Relaxed structures from a DFT study of the gas-phase ligand exchange Ga(CH3)3 + TiCl4 → Ga(CH3)2Cl + Ti(CH3)Cl3

They can include metastable forms and fragments. Learned potentials proposed many of the starting structures.

A free molecule (1 C, 3 Cl, 3 H and 1 Ti atoms, singlet), relaxed in ωB97X-D3(BJ):
8
pbc="F F F"
Ti 0.168 0.2 0.893
C -0.195 -0.233 -1.039
H -1.096 0.318 -1.354
H -0.355 -1.32 -1.127
H 0.678 0.079 -1.635
Cl 0.462 2.353 0.928
Cl -1.614 -0.457 1.949
Cl 1.951 -0.94 1.386

The products' complex (3 C, 4 Cl, 1 Ga, 9 H and 1 Ti atoms, singlet), relaxed in ωB97X-D3(BJ):
18
pbc="F F F"
Ga 1.464 0.021 0.191
C 2.76 -0.442 1.57
H 3.513 -1.145 1.181
H 3.285 0.458 1.928
H 2.253 -0.911 2.426
C 1.55 0.827 -1.584
H 0.549 0.877 -2.036
H 1.954 1.85 -1.528
H 2.201 0.238 -2.249
C -2.717 0.581 -0.749
H -2.685 1.583 -0.302
H -2.031 0.523 -1.614
H -3.734 0.303 -1.052
Ti -1.963 -0.786 0.544
Cl -3.049 -2.478 -0.348
Cl -3.044 -0.584 2.425
Cl -0.38 0.975 1.275
Cl 0.074 -1.891 -0.077

An intermediate (3 C, 4 Cl, 1 Ga, 9 H and 1 Ti atoms, singlet), relaxed in ωB97X-D3(BJ):
18
pbc="F F F"
Ga 0.299 -0.547 0.44
C 0.333 -2.048 1.682
H 1.352 -2.449 1.788
H -0.326 -2.856 1.333
H -0.012 -1.728 2.678
C -1.661 0.032 0.09
H -2.072 -0.989 0.142
H -1.88 0.575 1.022
H -2.282 0.53 -0.672
C 1.652 0.903 0.435
H 2.626 0.389 0.419
H 1.703 1.687 -0.33
H 1.534 1.421 1.401
Ti -0.341 0.986 -1.724
Cl 1.344 1.669 -2.94
Cl 0.443 -1.279 -1.824
Cl -1.89 0.822 -3.23
Cl -0.822 2.881 -0.71
